Relaxed structures from a DFT study of Ni at the coincidence interface of Cu(111) with Ta-terminated WC-type TaN(0001)

They can include metastable forms and reference structures, such as a clean host or a free molecule. Learned potentials proposed many of the starting structures, and made any amorphous part.

A periodic cell (Cu83N27NiTa36), relaxed in r2SCAN with the first 30 atoms held:
147
Lattice="7.5849 4.3791 0 -7.5849 4.3791 0 0 0 25.7241" pbc="T T T"
N 2.486 1.462 21.23
N -0.05 2.927 21.23
N 5.007 2.927 21.23
N -2.579 4.377 21.23
N 2.478 4.377 21.23
N 7.535 4.377 21.23
N -0.042 5.841 21.23
N 5.015 5.841 21.23
N 2.478 7.306 21.23
Ta -0.865 1.463 22.699
Ta -3.431 2.9 22.699
Ta 1.626 2.899 22.699
Ta -5.96 4.403 22.699
Ta -0.904 4.404 22.699
Ta 4.153 4.404 22.699
Ta -3.393 5.842 22.699
Ta 1.664 5.842 22.699
Ta -0.902 7.279 22.699
Cu -1.906 1.466 25.014
Cu 0.795 1.462 24.975
Cu -5.442 3.501 25.014
Cu -0.385 3.5 25.014
Cu 4.672 3.501 25.014
Cu -2.908 3.8 25.014
Cu 2.149 3.8 25.014
Cu -4.434 5.844 25.014
Cu -1.733 5.841 24.975
Cu 0.622 5.845 25.014
Cu 3.324 5.841 24.975
Cu -0.38 8.179 25.014
Cu -0.483 0.773 1.368
Cu -4.221 2.918 1.368
Cu -1.733 2.925 1.362
Cu 0.835 2.919 1.369
Cu 3.324 2.925 1.362
Cu -5.55 5.083 1.37
Cu -0.493 5.083 1.37
Cu 4.563 5.083 1.37
Cu -3.012 5.152 1.368
Cu 2.045 5.152 1.369
Cu -1.693 7.297 1.368
Cu 0.795 7.304 1.361
Cu -2.994 2.189 3.436
Cu -0.466 2.204 3.436
Cu 2.064 2.19 3.436
Cu -6.799 4.386 3.435
Cu -4.261 4.387 3.431
Cu -1.741 4.385 3.435
Cu 0.795 4.386 3.433
Cu 3.314 4.385 3.437
Cu 5.851 4.387 3.431
Cu -2.993 6.583 3.436
Cu -0.464 6.569 3.436
Cu 2.063 6.584 3.435
Cu -1.731 1.469 5.5
Cu 0.796 1.471 5.501
Cu -5.526 3.664 5.499
Cu -2.998 3.657 5.499
Cu -0.469 3.661 5.502
Cu 2.058 3.657 5.505
Cu 4.587 3.662 5.501
Cu -1.729 5.847 5.499
Cu 0.801 5.848 5.501
Cu 3.323 5.847 5.502
Cu -4.257 5.851 5.5
Cu -0.47 8.036 5.498
Cu -0.464 0.735 7.563
Cu -4.268 2.935 7.56
Cu -1.732 2.931 7.568
Cu 0.789 2.934 7.572
Cu 3.325 2.934 7.574
Cu -5.518 5.134 7.566
Cu -2.99 5.114 7.561
Cu -0.457 5.126 7.569
Cu 2.065 5.112 7.574
Cu 4.59 5.127 7.569
Cu -1.738 7.311 7.561
Cu 0.797 7.314 7.564
Cu -3.025 2.234 9.627
Cu -0.483 2.165 9.629
Cu 2.037 2.249 9.648
Cu -6.747 4.402 9.625
Cu -4.257 4.397 9.63
Cu -1.69 4.399 9.627
Cu 5.851 4.392 9.63
Cu -3.008 6.544 9.624
Cu 2.047 6.548 9.623
Cu -0.489 6.615 9.626
Cu 0.809 4.386 9.662
Cu 3.353 4.393 9.656
Cu -1.903 1.474 11.699
Cu 0.8 1.476 11.738
Cu -5.435 3.526 11.694
Cu -0.371 3.517 11.702
Cu 4.658 3.521 11.693
Cu -2.911 3.818 11.707
Cu 0.635 5.847 11.697
Cu -4.43 5.86 11.702
Cu -1.728 5.863 11.742
Cu 3.325 5.864 11.744
Cu -0.389 8.192 11.705
Ni 2.146 3.84 11.818
Ta -0.867 1.456 14.017
Ta -3.43 2.9 14.019
Ta 1.626 2.898 13.991
Ta -5.963 4.398 14.018
Ta -0.903 4.405 14.014
Ta 4.157 4.401 14.012
Ta -3.392 5.84 14.013
Ta 1.661 5.839 14.01
Ta -0.902 7.279 14.02
N 2.488 1.459 15.483
N -0.052 2.926 15.483
N 5.006 2.927 15.485
N -2.578 4.377 15.484
N 2.477 4.374 15.474
N 7.534 4.376 15.487
N -0.041 5.841 15.485
N 5.014 5.84 15.485
N 2.479 7.304 15.484
Ta -0.891 1.462 16.909
Ta -3.418 2.921 16.909
Ta 1.638 2.921 16.904
Ta -5.946 4.38 16.909
Ta -0.89 4.38 16.908
Ta 4.167 4.38 16.907
Ta -3.419 5.84 16.908
Ta 1.638 5.84 16.907
Ta -0.89 7.3 16.911
N 2.481 1.462 18.356
N -0.047 2.922 18.356
N 5.009 2.922 18.357
N -2.576 4.381 18.357
N 2.481 4.38 18.355
N 7.537 4.381 18.358
N -0.047 5.84 18.357
N 5.01 5.841 18.357
N 2.481 7.301 18.357
Ta -0.89 1.462 19.805
Ta -3.418 2.922 19.805
Ta 1.639 2.922 19.803
Ta -5.946 4.381 19.805
Ta -0.89 4.381 19.805
Ta 4.167 4.38 19.804
Ta -3.419 5.841 19.805
Ta 1.638 5.84 19.804
Ta -0.89 7.301 19.805

A periodic cell (Cu83N27NiTa36), relaxed in r2SCAN with the first 30 atoms held:
147
Lattice="7.5849 4.3791 0 -7.5849 4.3791 0 0 0 25.7241" pbc="T T T"
N 2.486 1.462 21.23
N -0.05 2.927 21.23
N 5.007 2.927 21.23
N -2.579 4.377 21.23
N 2.478 4.377 21.23
N 7.535 4.377 21.23
N -0.042 5.841 21.23
N 5.015 5.841 21.23
N 2.478 7.306 21.23
Ta -0.865 1.463 22.699
Ta -3.431 2.9 22.699
Ta 1.626 2.899 22.699
Ta -5.96 4.403 22.699
Ta -0.904 4.404 22.699
Ta 4.153 4.404 22.699
Ta -3.393 5.842 22.699
Ta 1.664 5.842 22.699
Ta -0.902 7.279 22.699
Cu -1.906 1.466 25.014
Cu 0.795 1.462 24.975
Cu -5.442 3.501 25.014
Cu -0.385 3.5 25.014
Cu 4.672 3.501 25.014
Cu -2.908 3.8 25.014
Cu 2.149 3.8 25.014
Cu -4.434 5.844 25.014
Cu -1.733 5.841 24.975
Cu 0.622 5.845 25.014
Cu 3.324 5.841 24.975
Cu -0.38 8.179 25.014
Cu -0.481 0.771 1.369
Cu -4.219 2.916 1.368
Cu -1.73 2.923 1.362
Cu 0.837 2.916 1.369
Cu 3.326 2.922 1.362
Cu -5.548 5.081 1.37
Cu -3.01 5.149 1.368
Cu -0.491 5.081 1.369
Cu 4.565 5.081 1.369
Cu 2.047 5.15 1.368
Cu -1.691 7.296 1.368
Cu 0.797 7.302 1.362
Cu -2.989 2.186 3.435
Cu -0.462 2.2 3.436
Cu 2.067 2.186 3.436
Cu -6.795 4.381 3.437
Cu -4.258 4.382 3.432
Cu -1.738 4.382 3.436
Cu 0.799 4.383 3.432
Cu 3.318 4.38 3.435
Cu 5.854 4.382 3.432
Cu -2.99 6.578 3.435
Cu -0.462 6.565 3.436
Cu 2.066 6.58 3.434
Cu -1.723 1.463 5.501
Cu 0.802 1.463 5.503
Cu -2.991 3.65 5.5
Cu -5.52 3.657 5.502
Cu -0.463 3.655 5.501
Cu 2.063 3.65 5.503
Cu 4.591 3.654 5.5
Cu -4.253 5.843 5.5
Cu -1.726 5.842 5.501
Cu 0.805 5.845 5.499
Cu 3.33 5.842 5.497
Cu -0.465 8.031 5.502
Cu -0.456 0.727 7.57
Cu -4.259 2.924 7.561
Cu -1.721 2.923 7.572
Cu 0.795 2.924 7.57
Cu 3.329 2.922 7.572
Cu -5.512 5.121 7.569
Cu -2.984 5.105 7.563
Cu -0.454 5.121 7.562
Cu 2.072 5.108 7.562
Cu 4.601 5.12 7.561
Cu -1.734 7.304 7.563
Cu 0.803 7.308 7.572
Cu -3.011 2.224 9.626
Cu -0.464 2.151 9.649
Cu 2.032 2.219 9.648
Cu -6.74 4.402 9.648
Cu -4.249 4.382 9.632
Cu -1.682 4.389 9.628
Cu 0.806 4.385 9.632
Cu 3.371 4.388 9.626
Cu 5.86 4.382 9.632
Cu -3.004 6.536 9.628
Cu 2.054 6.539 9.627
Cu -0.485 6.607 9.628
Cu -1.882 1.463 11.692
Cu -5.431 3.517 11.696
Cu -0.362 3.508 11.703
Cu 4.689 3.51 11.704
Cu -2.901 3.801 11.705
Cu 2.153 3.791 11.697
Cu -4.421 5.836 11.696
Cu -1.723 5.844 11.743
Cu 0.636 5.84 11.699
Cu 3.334 5.844 11.747
Cu -0.374 8.185 11.703
Ni 0.809 1.464 11.835
Ta -0.857 1.46 14.002
Ta -3.433 2.9 14.019
Ta 1.619 2.894 14.002
Ta -5.963 4.411 14.002
Ta -0.905 4.405 14.017
Ta 4.153 4.404 14.019
Ta -3.39 5.841 14.016
Ta 1.664 5.84 14.018
Ta -0.905 7.277 14.016
N 2.485 1.462 15.481
N -0.051 2.926 15.482
N 5.006 2.926 15.485
N -2.579 4.377 15.485
N 2.478 4.378 15.483
N 7.534 4.377 15.482
N -0.043 5.841 15.485
N 5.013 5.841 15.483
N 2.478 7.304 15.483
Ta -0.891 1.462 16.906
Ta -3.418 2.922 16.909
Ta 1.638 2.922 16.906
Ta -5.947 4.38 16.906
Ta -0.89 4.381 16.909
Ta 4.166 4.381 16.909
Ta -3.419 5.841 16.909
Ta 1.637 5.841 16.909
Ta -0.89 7.301 16.909
N 2.481 1.462 18.356
N -0.048 2.922 18.356
N 5.009 2.922 18.358
N -2.576 4.381 18.358
N 2.48 4.381 18.356
N 7.537 4.381 18.355
N -0.047 5.841 18.358
N 5.01 5.841 18.356
N 2.48 7.301 18.356
Ta -0.89 1.462 19.804
Ta -3.418 2.922 19.805
Ta 1.638 2.922 19.804
Ta -5.947 4.381 19.804
Ta -0.89 4.381 19.805
Ta 4.167 4.381 19.805
Ta -3.419 5.841 19.805
Ta 1.638 5.841 19.805
Ta -0.89 7.301 19.805

A periodic cell (Cu83N27NiTa36), relaxed in r2SCAN with the first 30 atoms held:
147
Lattice="7.5849 4.3791 0 -7.5849 4.3791 0 0 0 25.7241" pbc="T T T"
N 2.486 1.462 21.23
N -0.05 2.927 21.23
N 5.007 2.927 21.23
N -2.579 4.377 21.23
N 2.478 4.377 21.23
N 7.535 4.377 21.23
N -0.042 5.841 21.23
N 5.015 5.841 21.23
N 2.478 7.306 21.23
Ta -0.865 1.463 22.699
Ta -3.431 2.9 22.699
Ta 1.626 2.899 22.699
Ta -5.96 4.403 22.699
Ta -0.904 4.404 22.699
Ta 4.153 4.404 22.699
Ta -3.393 5.842 22.699
Ta 1.664 5.842 22.699
Ta -0.902 7.279 22.699
Cu -1.906 1.466 25.014
Cu 0.795 1.462 24.975
Cu -5.442 3.501 25.014
Cu -0.385 3.5 25.014
Cu 4.672 3.501 25.014
Cu -2.908 3.8 25.014
Cu 2.149 3.8 25.014
Cu -4.434 5.844 25.014
Cu -1.733 5.841 24.975
Cu 0.622 5.845 25.014
Cu 3.324 5.841 24.975
Cu -0.38 8.179 25.014
Cu -0.483 0.77 1.369
Cu -4.221 2.916 1.368
Cu -1.732 2.922 1.362
Cu 0.837 2.917 1.368
Cu 3.325 2.922 1.362
Cu -5.55 5.081 1.369
Cu -3.01 5.149 1.368
Cu -0.493 5.08 1.369
Cu 2.045 5.15 1.368
Cu 4.564 5.081 1.369
Cu -1.693 7.296 1.368
Cu 0.796 7.302 1.362
Cu -2.992 2.186 3.435
Cu -0.464 2.199 3.434
Cu 2.065 2.185 3.435
Cu -6.797 4.381 3.436
Cu -4.261 4.382 3.431
Cu -1.741 4.381 3.436
Cu 0.796 4.382 3.432
Cu 3.316 4.382 3.435
Cu 5.852 4.382 3.433
Cu -2.993 6.579 3.435
Cu -0.464 6.564 3.434
Cu 2.064 6.579 3.435
Cu -1.726 1.464 5.498
Cu 0.801 1.462 5.502
Cu -5.524 3.656 5.501
Cu -2.996 3.651 5.502
Cu -0.467 3.655 5.499
Cu 2.061 3.651 5.5
Cu 4.589 3.656 5.499
Cu -4.255 5.843 5.5
Cu -1.732 5.841 5.502
Cu 0.801 5.843 5.498
Cu 3.327 5.845 5.502
Cu -0.467 8.029 5.5
Cu -0.459 0.725 7.562
Cu -4.265 2.931 7.572
Cu -1.727 2.923 7.566
Cu 0.793 2.924 7.563
Cu 3.328 2.926 7.566
Cu -5.51 5.117 7.572
Cu -2.995 5.102 7.572
Cu -0.461 5.119 7.562
Cu 2.067 5.108 7.563
Cu 4.598 5.122 7.562
Cu -1.739 7.303 7.563
Cu 0.798 7.302 7.566
Cu -3.022 2.234 9.626
Cu -0.478 2.156 9.627
Cu 2.045 2.213 9.625
Cu -6.736 4.388 9.626
Ni -4.257 4.382 9.629
Cu -1.703 4.389 9.624
Cu 0.8 4.382 9.632
Cu 3.366 4.391 9.626
Cu 5.856 4.382 9.63
Cu -3.015 6.528 9.627
Cu 2.055 6.547 9.625
Cu -0.492 6.602 9.626
Cu -1.904 1.459 11.697
Cu 0.8 1.467 11.74
Cu -5.424 3.514 11.69
Cu -0.377 3.508 11.701
Cu 4.684 3.504 11.699
Cu -2.916 3.805 11.691
Cu 2.149 3.8 11.701
Cu -4.427 5.83 11.689
Cu -1.726 5.841 11.741
Cu 0.631 5.84 11.698
Cu 3.324 5.843 11.74
Cu -0.378 8.184 11.699
Ta -0.863 1.462 14.011
Ta -3.431 2.901 14.013
Ta 1.625 2.899 14.016
Ta -5.959 4.403 14.013
Ta -0.904 4.404 14.017
Ta 4.152 4.405 14.011
Ta -3.394 5.841 14.013
Ta 1.664 5.841 14.016
Ta -0.904 7.278 14.011
N 2.486 1.462 15.483
N -0.051 2.927 15.484
N 5.006 2.926 15.481
N -2.579 4.377 15.484
N 2.478 4.377 15.484
N 7.535 4.377 15.482
N -0.042 5.841 15.484
N 5.014 5.842 15.481
N 2.478 7.306 15.483
Ta -0.891 1.462 16.907
Ta -3.418 2.922 16.908
Ta 1.638 2.922 16.909
Ta -5.946 4.381 16.908
Ta -0.89 4.381 16.909
Ta 4.167 4.381 16.907
Ta -3.419 5.841 16.908
Ta 1.638 5.841 16.909
Ta -0.89 7.301 16.907
N 2.481 1.462 18.357
N -0.048 2.922 18.357
N 5.009 2.922 18.356
N -2.576 4.381 18.357
N 2.481 4.381 18.356
N 7.537 4.381 18.356
N -0.047 5.842 18.357
N 5.01 5.841 18.356
N 2.481 7.301 18.357
Ta -0.891 1.462 19.805
Ta -3.418 2.922 19.805
Ta 1.638 2.922 19.805
Ta -5.946 4.381 19.805
Ta -0.89 4.381 19.805
Ta 4.167 4.381 19.805
Ta -3.419 5.841 19.805
Ta 1.638 5.841 19.805
Ta -0.89 7.301 19.805

A periodic cell (Cu83N27NiTa36), relaxed in r2SCAN with the first 30 atoms held:
147
Lattice="7.5849 4.3791 0 -7.5849 4.3791 0 0 0 25.7241" pbc="T T T"
N 2.486 1.462 21.23
N -0.05 2.927 21.23
N 5.007 2.927 21.23
N -2.579 4.377 21.23
N 2.478 4.377 21.23
N 7.535 4.377 21.23
N -0.042 5.841 21.23
N 5.015 5.841 21.23
N 2.478 7.306 21.23
Ta -0.865 1.463 22.699
Ta -3.431 2.9 22.699
Ta 1.626 2.899 22.699
Ta -5.96 4.403 22.699
Ta -0.904 4.404 22.699
Ta 4.153 4.404 22.699
Ta -3.393 5.842 22.699
Ta 1.664 5.842 22.699
Ta -0.902 7.279 22.699
Cu -1.906 1.466 25.014
Cu 0.795 1.462 24.975
Cu -5.442 3.501 25.014
Cu -0.385 3.5 25.014
Cu 4.672 3.501 25.014
Cu -2.908 3.8 25.014
Cu 2.149 3.8 25.014
Cu -4.434 5.844 25.014
Cu -1.733 5.841 24.975
Cu 0.622 5.845 25.014
Cu 3.324 5.841 24.975
Cu -0.38 8.179 25.014
Cu -0.483 0.768 1.369
Cu -4.22 2.914 1.367
Cu -1.732 2.92 1.362
Cu 0.836 2.914 1.368
Cu 3.325 2.92 1.361
Cu -5.55 5.078 1.369
Cu -3.011 5.147 1.369
Cu -0.493 5.079 1.369
Cu 2.046 5.147 1.368
Cu 4.563 5.079 1.369
Cu -1.693 7.293 1.368
Cu 0.795 7.3 1.362
Cu -2.992 2.182 3.435
Cu -0.465 2.195 3.435
Cu 2.065 2.181 3.435
Cu -6.798 4.377 3.436
Cu -4.261 4.378 3.431
Cu -1.74 4.377 3.435
Cu 0.796 4.378 3.431
Cu 3.315 4.377 3.435
Cu 5.851 4.378 3.43
Cu -2.993 6.575 3.435
Cu -0.464 6.561 3.436
Cu 2.064 6.576 3.433
Cu -1.727 1.458 5.498
Cu 0.799 1.458 5.501
Cu -2.995 3.645 5.5
Cu -0.466 3.649 5.501
Cu 2.061 3.645 5.5
Cu 4.587 3.649 5.501
Cu -5.524 3.652 5.501
Cu -4.255 5.837 5.499
Cu -1.73 5.837 5.499
Cu 0.802 5.838 5.497
Cu 3.327 5.837 5.498
Cu -0.468 8.024 5.5
Cu -0.462 0.717 7.563
Cu -4.265 2.918 7.562
Cu -1.727 2.915 7.567
Cu 0.796 2.914 7.568
Cu 3.321 2.911 7.573
Cu -5.515 5.119 7.57
Cu -2.987 5.097 7.563
Cu -0.457 5.113 7.561
Cu 2.068 5.099 7.56
Cu 4.595 5.112 7.561
Cu -1.739 7.295 7.564
Cu 0.799 7.297 7.566
Cu -0.464 2.148 9.626
Cu -3.018 2.212 9.626
Ni 2.04 2.207 9.615
Cu -6.74 4.388 9.625
Cu -4.261 4.378 9.632
Cu -1.689 4.38 9.624
Cu 0.806 4.36 9.627
Cu 3.362 4.365 9.621
Cu 5.857 4.375 9.633
Cu -3.019 6.526 9.629
Cu 2.048 6.524 9.626
Cu -0.491 6.594 9.625
Cu -1.905 1.452 11.701
Cu 0.807 1.467 11.726
Cu -5.427 3.492 11.705
Cu -0.379 3.501 11.701
Cu 4.684 3.5 11.703
Cu -2.906 3.796 11.698
Cu 2.147 3.77 11.679
Cu -4.432 5.83 11.692
Cu -1.727 5.838 11.741
Cu 0.629 5.822 11.695
Cu 3.321 5.82 11.74
Cu -0.371 8.179 11.7
Ta -0.863 1.463 14.014
Ta -3.433 2.901 14.014
Ta 1.625 2.901 14.008
Ta -5.959 4.408 14.015
Ta -0.903 4.406 14.014
Ta 4.155 4.406 14.016
Ta -3.393 5.842 14.016
Ta 1.663 5.843 14.013
Ta -0.905 7.28 14.014
N 2.486 1.464 15.483
N -0.05 2.929 15.482
N 5.006 2.928 15.484
N -2.579 4.378 15.484
N 2.478 4.378 15.482
N 7.535 4.378 15.484
N -0.043 5.843 15.483
N 5.015 5.843 15.484
N 2.478 7.308 15.483
Ta -0.891 1.463 16.908
Ta -3.418 2.923 16.909
Ta 1.638 2.923 16.907
Ta -5.947 4.382 16.908
Ta -0.89 4.382 16.908
Ta 4.167 4.382 16.909
Ta -3.419 5.842 16.909
Ta 1.638 5.842 16.908
Ta -0.89 7.302 16.909
N 2.481 1.463 18.356
N -0.048 2.923 18.356
N 5.009 2.923 18.357
N -2.576 4.382 18.357
N 2.48 4.382 18.356
N 7.537 4.382 18.357
N -0.047 5.842 18.357
N 5.01 5.842 18.357
N 2.481 7.302 18.356
Ta -0.89 1.462 19.805
Ta -3.418 2.922 19.805
Ta 1.638 2.922 19.805
Ta -5.946 4.381 19.805
Ta -0.89 4.381 19.805
Ta 4.167 4.381 19.805
Ta -3.419 5.842 19.805
Ta 1.638 5.841 19.805
Ta -0.89 7.302 19.805

A periodic cell (Cu84N27NiTa36), relaxed in r2SCAN with the first 30 atoms held:
148
Lattice="7.5849 4.3791 0 -7.5849 4.3791 0 0 0 25.7241" pbc="T T T"
N 2.486 1.462 21.23
N -0.05 2.927 21.23
N 5.007 2.927 21.23
N -2.579 4.377 21.23
N 2.478 4.377 21.23
N 7.535 4.377 21.23
N -0.042 5.841 21.23
N 5.015 5.841 21.23
N 2.478 7.306 21.23
Ta -0.865 1.463 22.699
Ta -3.431 2.9 22.699
Ta 1.626 2.899 22.699
Ta -5.96 4.403 22.699
Ta -0.904 4.404 22.699
Ta 4.153 4.404 22.699
Ta -3.393 5.842 22.699
Ta 1.664 5.842 22.699
Ta -0.902 7.279 22.699
Cu -1.906 1.466 25.014
Cu 0.795 1.462 24.975
Cu -5.442 3.501 25.014
Cu -0.385 3.5 25.014
Cu 4.672 3.501 25.014
Cu -2.908 3.8 25.014
Cu 2.149 3.8 25.014
Cu -4.434 5.844 25.014
Cu -1.733 5.841 24.975
Cu 0.622 5.845 25.014
Cu 3.324 5.841 24.975
Cu -0.38 8.179 25.014
Cu -1.738 2.917 1.347
Cu 3.317 2.917 1.345
Cu -0.489 0.766 1.355
Cu -4.226 2.91 1.355
Cu 0.831 2.913 1.355
Cu -5.559 5.075 1.356
Cu -3.021 5.144 1.354
Cu -0.501 5.075 1.354
Cu 2.038 5.148 1.355
Cu 4.558 5.073 1.354
Cu -1.697 7.289 1.355
Cu 0.789 7.297 1.351
Cu -3.003 2.175 3.405
Cu -0.476 2.191 3.406
Cu 2.051 2.179 3.408
Cu -6.812 4.371 3.417
Cu -4.279 4.372 3.406
Cu -1.755 4.371 3.404
Cu 0.784 4.379 3.405
Cu 3.305 4.371 3.404
Cu 5.843 4.369 3.405
Cu -3.009 6.566 3.405
Cu -0.476 6.555 3.415
Cu 2.051 6.573 3.415
Cu -1.743 1.443 5.452
Cu 0.778 1.452 5.463
Cu -5.551 3.644 5.482
Cu -3.02 3.638 5.452
Cu -0.482 3.647 5.45
Cu 2.047 3.647 5.458
Cu 4.573 3.631 5.456
Cu -4.288 5.829 5.462
Cu -1.755 5.825 5.456
Cu 0.787 5.838 5.475
Cu 3.312 5.827 5.455
Cu -0.485 8.01 5.479
Cu -0.471 0.705 7.517
Cu -4.294 2.897 7.506
Cu -1.75 2.906 7.474
Cu 0.792 2.92 7.496
Cu 3.301 2.905 7.521
Cu -5.564 5.101 7.547
Cu -3.041 5.102 7.498
Cu -0.489 5.115 7.502
Cu 2.051 5.104 7.527
Cu 4.572 5.074 7.493
Cu -1.759 7.272 7.526
Cu 0.775 7.293 7.585
Cu -3.018 2.127 9.485
Cu -0.452 2.191 9.489
Cu -4.292 4.316 9.541
Cu -1.792 4.384 9.483
Cu 0.736 4.383 9.536
Cu 5.863 4.379 9.538
Cu 2.062 2.185 9.609
Cu 3.298 4.335 9.603
Cu 2.022 6.487 9.637
Cu -3.046 6.565 9.608
Cu -0.544 6.592 9.63
Cu -6.761 4.374 9.731
Cu -1.553 1.509 11.525
Cu -3.038 3.426 11.511
Cu -0.656 3.762 11.525
Cu 0.854 2.038 11.713
Cu 3.765 5.481 11.713
Cu -2.288 5.592 11.713
Cu 3.313 2.925 11.763
Cu 5.52 3.548 11.776
Cu 1.632 4.486 11.779
Cu -4.8 5.075 11.78
Cu -0.006 6.149 11.906
Cu 2.17 7.21 11.902
Ni 0.164 8.578 12.061
Ta -0.866 1.458 13.996
Ta -3.43 2.914 13.997
Ta 1.647 2.92 14.031
Ta -0.889 4.404 14.003
Ta 4.165 4.379 14.03
Ta -3.414 5.851 14.035
Ta -5.94 4.381 14.054
Ta 1.638 5.842 14.054
Ta -0.888 7.305 14.056
N 2.487 1.469 15.505
N -0.044 2.925 15.483
N 5.007 2.926 15.505
N -2.574 4.384 15.483
N 2.484 4.38 15.501
N 7.539 4.385 15.498
N -0.045 5.841 15.504
N 5.013 5.842 15.481
N 2.486 7.303 15.502
Ta -0.889 1.466 16.91
Ta -3.413 2.923 16.909
Ta 1.639 2.924 16.919
Ta -5.943 4.384 16.926
Ta -0.889 4.381 16.911
Ta 4.17 4.385 16.918
Ta -3.416 5.842 16.919
Ta 1.641 5.842 16.925
Ta -0.889 7.302 16.927
N 2.483 1.464 18.366
N -0.047 2.923 18.361
N 5.009 2.923 18.367
N -2.574 4.381 18.361
N 2.483 4.382 18.366
N 7.538 4.385 18.365
N -0.046 5.84 18.366
N 5.012 5.844 18.36
N 2.485 7.302 18.365
Ta -0.89 1.463 19.807
Ta -3.417 2.922 19.807
Ta 1.639 2.923 19.809
Ta -5.946 4.382 19.81
Ta -0.889 4.381 19.808
Ta 4.168 4.382 19.809
Ta -3.418 5.841 19.809
Ta 1.639 5.841 19.81
Ta -0.889 7.302 19.811

A periodic cell (Cu84N27NiTa36), relaxed in r2SCAN with the first 30 atoms held:
148
Lattice="7.5849 4.3791 0 -7.5849 4.3791 0 0 0 25.7241" pbc="T T T"
N 2.486 1.462 21.23
N -0.05 2.927 21.23
N 5.007 2.927 21.23
N -2.579 4.377 21.23
N 2.478 4.377 21.23
N 7.535 4.377 21.23
N -0.042 5.841 21.23
N 5.015 5.841 21.23
N 2.478 7.306 21.23
Ta -0.865 1.463 22.699
Ta -3.431 2.9 22.699
Ta 1.626 2.899 22.699
Ta -5.96 4.403 22.699
Ta -0.904 4.404 22.699
Ta 4.153 4.404 22.699
Ta -3.393 5.842 22.699
Ta 1.664 5.842 22.699
Ta -0.902 7.279 22.699
Cu -1.906 1.466 25.014
Cu 0.795 1.462 24.975
Cu -5.442 3.501 25.014
Cu -0.385 3.5 25.014
Cu 4.672 3.501 25.014
Cu -2.908 3.8 25.014
Cu 2.149 3.8 25.014
Cu -4.434 5.844 25.014
Cu -1.733 5.841 24.975
Cu 0.622 5.845 25.014
Cu 3.324 5.841 24.975
Cu -0.38 8.179 25.014
Cu -1.715 2.922 1.349
Cu 3.342 2.923 1.345
Cu -0.464 0.773 1.354
Cu -4.203 2.915 1.353
Cu 0.855 2.919 1.354
Cu -5.533 5.08 1.358
Cu -0.476 5.08 1.358
Cu 4.582 5.078 1.356
Cu -2.995 5.15 1.355
Cu 2.063 5.152 1.357
Cu -1.673 7.294 1.354
Cu 0.813 7.302 1.351
Cu -2.961 2.184 3.407
Cu -0.43 2.203 3.408
Cu 2.099 2.189 3.407
Cu -6.766 4.382 3.415
Cu -4.232 4.381 3.406
Cu -1.709 4.38 3.41
Cu 0.831 4.388 3.409
Cu 3.351 4.38 3.408
Cu 5.889 4.38 3.403
Cu -2.96 6.576 3.407
Cu -0.428 6.564 3.416
Cu 2.096 6.581 3.415
Cu -1.681 1.461 5.452
Cu 0.847 1.471 5.459
Cu 4.643 3.647 5.457
Cu -5.485 3.659 5.474
Cu -2.955 3.652 5.455
Cu -0.415 3.661 5.46
Cu 2.115 3.661 5.463
Cu -4.214 5.843 5.46
Cu -1.682 5.838 5.463
Cu 0.852 5.848 5.483
Cu 3.373 5.84 5.462
Cu -0.418 8.027 5.473
Cu -0.386 0.733 7.502
Cu -4.213 2.917 7.505
Cu -1.668 2.929 7.481
Cu 0.882 2.948 7.508
Cu 3.395 2.924 7.519
Cu -5.465 5.123 7.529
Cu -2.943 5.119 7.504
Cu -0.394 5.127 7.532
Cu 2.132 5.116 7.548
Cu 4.652 5.092 7.496
Cu -1.665 7.288 7.527
Cu 0.86 7.309 7.567
Cu -2.926 2.151 9.483
Cu -0.348 2.224 9.482
Cu -4.174 4.344 9.544
Cu -1.682 4.405 9.514
Cu 5.964 4.4 9.525
Cu 2.166 2.202 9.592
Cu 3.39 4.349 9.616
Cu -6.649 4.408 9.636
Cu 0.854 4.412 9.625
Cu 2.128 6.52 9.632
Cu -2.938 6.588 9.605
Cu -0.431 6.624 9.64
Cu -1.465 1.524 11.487
Cu -2.935 3.423 11.537
Cu -0.542 3.748 11.561
Cu 0.949 1.998 11.689
Cu 3.36 2.882 11.746
Cu 3.862 5.481 11.7
Cu -2.233 5.604 11.731
Cu 5.54 3.574 11.77
Cu -4.731 5.02 11.793
Ni 1.746 4.478 11.94
Cu 0.053 6.104 11.913
Cu 2.237 7.161 11.919
Cu 0.215 8.523 11.9
Ta -0.885 1.445 13.989
Ta -3.445 2.912 14.004
Ta 1.624 2.919 14.017
Ta -0.906 4.405 14.002
Ta 4.145 4.375 14.024
Ta -3.426 5.848 14.037
Ta -5.953 4.376 14.061
Ta 1.62 5.839 14.058
Ta -0.9 7.303 14.059
N 2.477 1.463 15.502
N -0.056 2.921 15.478
N 4.997 2.924 15.503
N -2.586 4.382 15.484
N 2.47 4.376 15.495
N 7.527 4.382 15.5
N -0.058 5.841 15.506
N 5 5.838 15.478
N 2.477 7.303 15.507
Ta -0.898 1.464 16.907
Ta -3.422 2.921 16.911
Ta 1.63 2.921 16.916
Ta -5.952 4.383 16.926
Ta -0.898 4.378 16.91
Ta 4.161 4.382 16.917
Ta -3.425 5.84 16.92
Ta 1.632 5.84 16.927
Ta -0.898 7.301 16.927
N 2.477 1.463 18.366
N -0.054 2.922 18.359
N 5.003 2.922 18.366
N -2.579 4.38 18.361
N 2.477 4.38 18.364
N 7.531 4.384 18.365
N -0.053 5.839 18.366
N 5.006 5.842 18.36
N 2.479 7.301 18.366
Ta -0.893 1.462 19.807
Ta -3.42 2.922 19.808
Ta 1.636 2.922 19.808
Ta -5.949 4.381 19.811
Ta -0.892 4.38 19.807
Ta 4.165 4.381 19.808
Ta -3.421 5.841 19.809
Ta 1.636 5.841 19.811
Ta -0.892 7.301 19.811
